Relaxed structures from a DFT study of these cases:
- H2 adsorbed on β-Si3N4(0001) with 6.0 OH and 6.0 NH per nm², carrying the product of Mo(CO)6 → Mo(CO)5* + CO
- the reaction Mo(CO)5* + H2 → Mo(CO)5(H2) (which leaves the surface) on β-Si3N4(0001) with 6.0 OH and 6.0 NH per nm², carrying the product of Mo(CO)6 → Mo(CO)5* + CO
- the reaction Mo(CO)5* + H2 → Mo(CO)4(H2)* + CO on β-Si3N4(0001) with 6.0 OH and 6.0 NH per nm², carrying the product of Mo(CO)6 → Mo(CO)5* + CO

They can include metastable forms and reference structures, such as a clean host or a free molecule. Learned potentials proposed many of the starting structures, and made any amorphous part.

A slab (C5H38MoN60O14Si45), relaxed in r2SCAN+rVV10 with the first 60 atoms held:
163
Lattice="13.1581 0 0 -6.5791 11.3953 0 0 0 30" pbc="T T F"
H 10.907 0.976 6
H 6.859 1.361 6
H 1.971 1.461 6
H 4.328 4.775 6
H 0.28 5.159 6
H 8.55 5.26 6
H -2.251 8.573 6
H 6.859 8.958 6
H 1.971 9.058 6
H 4.546 1.866 6.36
H -0.657 2.727 6.36
H 9.268 3.005 6.359
H -2.033 5.664 6.36
H 5.922 6.525 6.36
H 2.69 6.803 6.359
H 4.546 9.463 6.36
H -0.657 10.323 6.36
H -3.89 10.602 6.359
N 8.772 0 7.197
Si 10.487 0.212 7.197
Si 7.731 1.378 7.197
Si 1.52 2.207 7.197
N -0.203 2.392 7.197
N 4.609 2.426 7.197
N 8.752 2.779 7.197
N 2.193 3.798 7.197
Si 3.908 4.011 7.197
Si 1.152 5.177 7.197
Si 8.099 6.006 7.197
N -1.97 6.225 7.197
N 6.376 6.19 7.197
N 2.173 6.577 7.197
N -4.386 7.597 7.197
Si -2.672 7.809 7.197
Si 7.731 8.975 7.197
Si 1.52 9.804 7.197
N -0.203 9.989 7.197
N 4.609 10.023 7.197
N -4.406 10.375 7.197
N 4.386 0 8.649
N 10.985 1.02 8.649
N 1.97 1.372 8.649
N 6.782 1.406 8.649
Si 5.059 1.591 8.649
Si -1.152 2.42 8.649
Si 9.251 3.586 8.649
N -2.193 3.798 8.649
N 4.406 4.818 8.649
N 0.203 5.205 8.649
N 8.549 5.171 8.649
Si -1.52 5.39 8.649
Si 5.427 6.218 8.649
Si 2.672 7.384 8.649
N 4.386 7.597 8.649
N -2.173 8.617 8.649
N 1.97 8.969 8.649
N 6.782 9.003 8.649
Si 5.059 9.188 8.649
Si -1.152 10.017 8.649
Si -3.908 11.183 8.649
N 8.772 0.001 10.114
Si 10.492 0.198 10.098
Si 7.739 1.39 10.098
Si 1.505 2.209 10.098
N -0.221 2.401 10.101
N 4.611 2.406 10.101
N 8.766 2.791 10.1
N 2.193 3.8 10.125
Si 3.916 3.995 10.1
Si 1.163 5.191 10.095
Si 8.083 6.008 10.097
N -1.966 6.207 10.103
N 6.358 6.191 10.101
N 2.187 6.59 10.099
N -4.386 7.596 10.112
Si -2.668 7.797 10.098
Si 7.74 8.987 10.097
Si 1.505 9.808 10.097
N -0.221 9.991 10.101
N 4.616 10.007 10.1
N -4.393 10.388 10.1
N 10.995 0.997 11.548
N 1.943 1.376 11.549
N 6.798 1.426 11.547
N 8.527 5.175 11.547
N 1.952 8.977 11.544
N 6.801 9.023 11.546
Si 5.079 1.579 11.564
Si -1.167 2.404 11.563
Si 9.24 3.601 11.566
N 4.416 4.789 11.554
N 0.221 5.231 11.553
Si -1.504 5.385 11.564
Si 5.416 6.201 11.568
Si 2.675 7.412 11.556
N -2.162 8.585 11.552
Si 5.083 9.188 11.566
Si -1.16 9.995 11.57
Si -3.914 11.198 11.566
N -2.195 3.8 11.668
N 4.394 7.599 11.658
N -2.193 11.387 11.663
Si 10.47 0.222 13.016
Si 7.726 1.354 13.017
Si 1.537 2.213 13.016
N -0.164 2.424 12.963
N 4.563 2.435 12.964
N 8.749 2.733 12.969
Si 3.9 4.011 13.022
Si 1.185 5.166 12.991
Si 8.112 6.012 13.012
N -1.987 6.24 13
N 6.411 6.205 12.974
N 2.202 6.531 12.952
Si -2.688 7.823 13.02
Si 7.733 8.948 13.012
Si 1.541 9.815 13.014
N -0.158 9.993 12.963
N 4.577 10.047 12.97
N -4.407 10.328 12.969
N 8.774 0.002 13.127
N 8.775 7.588 13.113
N 2.194 3.798 13.161
H 4.127 1.816 13.647
H 9.51 2.65 13.642
H -2.524 5.627 13.619
H 2.957 6.479 13.635
H 4.129 9.427 13.647
H -3.645 10.247 13.643
H -0.498 3.094 13.652
H 6.1 6.903 13.651
H -0.499 10.63 13.681
H -0.627 5.778 14.052
H 1.853 0.438 14.264
O 10.91 1.093 14.324
O 6.761 1.303 14.329
O 2.048 1.386 14.322
H 11.842 1.352 14.31
H 6.051 1.961 14.309
H 8.457 4.256 14.293
O 4.346 4.854 14.339
O 0.162 5.226 14.291
H 5.261 5.169 14.313
O 8.668 5.202 14.316
O -2.321 8.697 14.34
O 6.768 8.883 14.324
O 2.09 9.019 14.324
H 6.05 9.532 14.306
H 1.848 8.083 14.356
H -1.395 8.883 14.529
O 3.588 7.075 16.207
C 2.573 6.537 16.251
Mo 0.778 5.634 16.527
C -0.034 7.492 16.502
O -0.398 8.582 16.547
C 1.84 3.875 16.698
O 2.512 2.974 16.899
C -1.016 4.731 17.002
O -1.998 4.234 17.31
C 1.095 5.903 18.441
O 1.275 6.061 19.566
H 9.328 3.377 22.255
H 9.902 2.942 22.429

A slab (C5H38MoN60O14Si45), relaxed in r2SCAN+rVV10 with the first 60 atoms held:
163
Lattice="13.1581 0 0 -6.5791 11.3953 0 0 0 30" pbc="T T F"
H 10.907 0.976 6
H 6.859 1.361 6
H 1.971 1.461 6
H 4.328 4.775 6
H 0.28 5.159 6
H 8.55 5.26 6
H -2.251 8.573 6
H 6.859 8.958 6
H 1.971 9.058 6
H 4.546 1.866 6.36
H -0.657 2.727 6.36
H 9.268 3.005 6.359
H -2.033 5.664 6.36
H 5.922 6.525 6.36
H 2.69 6.803 6.359
H 4.546 9.463 6.36
H -0.657 10.323 6.36
H -3.89 10.602 6.359
N 8.772 0 7.197
Si 10.487 0.212 7.197
Si 7.731 1.378 7.197
Si 1.52 2.207 7.197
N -0.203 2.392 7.197
N 4.609 2.426 7.197
N 8.752 2.779 7.197
N 2.193 3.798 7.197
Si 3.908 4.011 7.197
Si 1.152 5.177 7.197
Si 8.099 6.006 7.197
N -1.97 6.225 7.197
N 6.376 6.19 7.197
N 2.173 6.577 7.197
N -4.386 7.597 7.197
Si -2.672 7.809 7.197
Si 7.731 8.975 7.197
Si 1.52 9.804 7.197
N -0.203 9.989 7.197
N 4.609 10.023 7.197
N -4.406 10.375 7.197
N 4.386 0 8.649
N 10.985 1.02 8.649
N 1.97 1.372 8.649
N 6.782 1.406 8.649
Si 5.059 1.591 8.649
Si -1.152 2.42 8.649
Si 9.251 3.586 8.649
N -2.193 3.798 8.649
N 4.406 4.818 8.649
N 0.203 5.205 8.649
N 8.549 5.171 8.649
Si -1.52 5.39 8.649
Si 5.427 6.218 8.649
Si 2.672 7.384 8.649
N 4.386 7.597 8.649
N -2.173 8.617 8.649
N 1.97 8.969 8.649
N 6.782 9.003 8.649
Si 5.059 9.188 8.649
Si -1.152 10.017 8.649
Si -3.908 11.183 8.649
N 8.771 0 10.113
Si 10.491 0.198 10.097
Si 7.739 1.39 10.098
Si 1.505 2.209 10.098
N -0.221 2.399 10.1
N 4.612 2.407 10.101
N 8.765 2.791 10.1
N 2.193 3.8 10.123
Si 3.915 3.996 10.1
Si 1.163 5.191 10.094
Si 8.084 6.008 10.097
N -1.966 6.206 10.103
N 6.358 6.194 10.101
N 2.188 6.59 10.1
N -4.385 7.597 10.116
Si -2.666 7.797 10.099
Si 7.741 8.987 10.097
Si 1.504 9.807 10.096
N -0.221 9.992 10.1
N 4.616 10.006 10.101
N -4.392 10.388 10.1
N 10.991 0.997 11.547
N 1.946 1.377 11.547
N 6.797 1.428 11.547
N 0.22 5.229 11.549
N 8.528 5.176 11.547
N 1.948 8.974 11.544
N 6.803 9.022 11.549
Si 5.078 1.586 11.567
Si -1.167 2.402 11.563
Si 9.24 3.602 11.565
N 4.416 4.793 11.551
Si -1.504 5.382 11.562
Si 5.417 6.203 11.567
Si 2.672 7.409 11.561
N -2.158 8.586 11.552
Si 5.084 9.188 11.568
Si -1.161 9.999 11.568
Si -3.912 11.2 11.565
N 10.963 3.797 11.665
N 4.391 7.599 11.664
N -2.192 11.393 11.665
Si 10.468 0.224 13.014
Si 7.727 1.357 13.015
Si 1.534 2.211 13.015
N -0.163 2.417 12.957
N 4.569 2.446 12.97
N 8.749 2.736 12.97
Si 3.899 4.021 13.021
Si 1.177 5.157 12.988
Si 8.118 6.013 13.015
N -1.988 6.234 12.994
N 6.416 6.212 12.971
N 2.188 6.532 12.963
Si -2.679 7.819 13.022
Si 7.738 8.948 13.014
Si 1.54 9.818 13.008
N -0.161 10.003 12.965
N 4.579 10.05 12.973
N -4.4 10.327 12.969
N 8.772 0.002 13.117
N -4.376 7.59 13.127
N 2.195 3.795 13.154
H 9.511 2.65 13.643
H -2.519 5.621 13.618
H 2.947 6.463 13.64
H 6.108 6.915 13.644
H 4.127 9.433 13.648
H -3.637 10.247 13.64
H 4.135 1.829 13.657
H -0.512 3.057 13.667
H -0.484 10.675 13.661
H -0.624 5.758 14.086
H 1.847 0.428 14.247
O 10.87 1.093 14.334
O 6.765 1.297 14.33
O 2.04 1.377 14.318
H 6.063 1.961 14.331
H 8.455 4.25 14.282
O 4.333 4.898 14.323
O 0.153 5.181 14.286
H 5.254 5.197 14.294
O 8.665 5.196 14.317
H 1.873 8.081 14.338
O -2.261 8.684 14.337
O 6.768 8.889 14.323
O 2.086 9.023 14.321
H 6.05 9.537 14.295
H 11.805 1.307 14.428
H -1.332 8.943 14.383
H 0.177 9.913 16.107
H -0.511 9.878 16.39
O 3.118 3.023 16.548
C 2.221 3.728 16.462
C 2.178 6.475 16.464
O 3.078 7.189 16.468
Mo 0.694 5.084 16.571
C -0.651 3.552 16.748
O -1.365 2.663 16.867
C -0.743 6.497 16.952
O -1.515 7.276 17.279
C 0.983 5.03 18.505
O 1.147 5.004 19.644

A slab (C5H36MoN60O14Si45), relaxed in r2SCAN+rVV10 with the first 60 atoms held:
161
Lattice="13.1581 0 0 -6.5791 11.3953 0 0 0 30" pbc="T T F"
H 10.907 0.976 6
H 6.859 1.361 6
H 1.971 1.461 6
H 4.328 4.775 6
H 0.28 5.159 6
H 8.55 5.26 6
H -2.251 8.573 6
H 6.859 8.958 6
H 1.971 9.058 6
H 4.546 1.866 6.36
H -0.657 2.727 6.36
H 9.268 3.005 6.359
H -2.033 5.664 6.36
H 5.922 6.525 6.36
H 2.69 6.803 6.359
H 4.546 9.463 6.36
H -0.657 10.323 6.36
H -3.89 10.602 6.359
N 8.772 0 7.197
Si 10.487 0.212 7.197
Si 7.731 1.378 7.197
Si 1.52 2.207 7.197
N -0.203 2.392 7.197
N 4.609 2.426 7.197
N 8.752 2.779 7.197
N 2.193 3.798 7.197
Si 3.908 4.011 7.197
Si 1.152 5.177 7.197
Si 8.099 6.006 7.197
N -1.97 6.225 7.197
N 6.376 6.19 7.197
N 2.173 6.577 7.197
N -4.386 7.597 7.197
Si -2.672 7.809 7.197
Si 7.731 8.975 7.197
Si 1.52 9.804 7.197
N -0.203 9.989 7.197
N 4.609 10.023 7.197
N -4.406 10.375 7.197
N 4.386 0 8.649
N 10.985 1.02 8.649
N 1.97 1.372 8.649
N 6.782 1.406 8.649
Si 5.059 1.591 8.649
Si -1.152 2.42 8.649
Si 9.251 3.586 8.649
N -2.193 3.798 8.649
N 4.406 4.818 8.649
N 0.203 5.205 8.649
N 8.549 5.171 8.649
Si -1.52 5.39 8.649
Si 5.427 6.218 8.649
Si 2.672 7.384 8.649
N 4.386 7.597 8.649
N -2.173 8.617 8.649
N 1.97 8.969 8.649
N 6.782 9.003 8.649
Si 5.059 9.188 8.649
Si -1.152 10.017 8.649
Si -3.908 11.183 8.649
Si 10.488 0.199 10.098
Si 7.738 1.389 10.096
Si 1.507 2.21 10.098
N -0.22 2.394 10.1
N 4.613 2.409 10.1
N 8.763 2.79 10.098
N 2.193 3.801 10.122
Si 3.915 3.997 10.098
Si 1.162 5.191 10.094
Si 8.086 6.009 10.097
N -1.967 6.204 10.103
N 6.36 6.198 10.099
N 2.19 6.589 10.1
N -4.384 7.598 10.118
Si -2.664 7.795 10.1
Si 7.741 8.989 10.098
Si 1.503 9.806 10.096
N -0.222 9.992 10.101
N 4.616 10.007 10.104
N -4.391 10.389 10.101
N 2.19 11.393 10.109
N 10.979 0.998 11.548
N 1.964 1.384 11.544
N 6.796 1.426 11.544
N 4.418 4.799 11.545
N 0.218 5.23 11.547
N 8.529 5.175 11.546
N 1.943 8.969 11.544
Si 5.078 1.589 11.566
Si -1.163 2.394 11.566
Si 9.241 3.599 11.563
Si -1.506 5.373 11.562
Si 5.417 6.21 11.564
Si 2.67 7.405 11.562
N -2.154 8.582 11.554
N 6.804 9.024 11.552
Si 5.085 9.195 11.573
Si -1.162 9.999 11.568
Si -3.91 11.203 11.566
N 10.963 3.79 11.663
N 4.39 7.605 11.67
N -2.19 11.394 11.667
N -0.146 2.395 12.939
Si 10.463 0.23 13.017
Si 7.726 1.353 13.009
Si 1.543 2.212 13.014
N 4.578 2.455 12.971
N 8.744 2.734 12.968
Si 3.904 4.028 13.016
Si 1.171 5.147 12.99
Si 8.12 6.013 13.013
N -1.996 6.224 12.992
N 6.419 6.219 12.967
N 2.184 6.527 12.964
Si -2.677 7.814 13.024
Si 7.743 8.95 13.016
Si 1.537 9.811 13.008
N -0.167 10.002 12.975
N 4.587 10.059 12.989
N -4.399 10.329 12.968
N -4.373 7.59 13.135
N 2.185 11.39 13.099
N 2.203 3.798 13.154
H 9.501 2.66 13.647
H -2.525 5.61 13.616
H 2.953 6.441 13.629
H 6.117 6.93 13.634
H 4.112 9.437 13.644
H -3.641 10.262 13.647
H -0.468 10.714 13.641
H 4.135 1.839 13.653
H -0.573 2.841 13.743
H -0.633 5.747 14.081
H 1.84 0.464 14.312
O 10.809 1.138 14.322
O 6.763 1.287 14.324
O 2.073 1.404 14.327
H 6.061 1.953 14.321
H 8.44 4.247 14.278
O 4.344 4.925 14.304
O 0.15 5.179 14.288
H 5.266 5.221 14.254
O 8.657 5.191 14.315
H 1.88 8.061 14.302
O -2.223 8.673 14.331
O 6.766 8.896 14.321
H -1.307 8.987 14.27
O 2.088 9.006 14.315
H 6.04 9.536 14.261
H 11.623 1.059 14.83
O -0.482 1.625 16.377
C -0.231 2.754 16.387
C 2.264 3.835 16.469
O 3.276 3.308 16.56
Mo 0.395 4.66 16.551
C -1.509 5.385 16.832
C 1.261 6.499 16.896
O -2.561 5.765 17.068
O 1.799 7.472 17.164
C 0.477 4.352 18.482
O 0.52 4.176 19.618
